Relaxed surfaces of AgTe2Bi5 (R-3m)

Miller indices refer to the conventional cell with roughly a = 4.5 Å, c = 90.3 Å. A slab's termination, or an adsorbate's site, needn't be the most stable one. Unless it was free, the lattice is the bulk crystal's, which may come from another functional.

A (0001) slab (2 Ag, 10 Bi and 4 Te atoms), relaxed in r2SCAN+rVV10 with the first 10 atoms held:
16
Lattice="4.4901 0 0 -2.245 3.8885 0 0 0 42.2653" pbc="T T F"
Ag 0 0 12.126
Ag 0 2.592 13.707
Te 0 0 14.966
Bi 2.245 1.296 16.958
Te 0 2.592 18.603
Bi 0 0 21.143
Bi 2.245 1.296 22.767
Bi 0 2.592 25.24
Bi 0 0 26.863
Bi 2.245 1.296 29.315
Te 0 0 7.246
Bi 2.245 1.296 8.864
Te 0 2.592 10.875
Bi 0 2.592 30.933
Bi 0 0 33.433
Bi 2.245 1.296 35.057
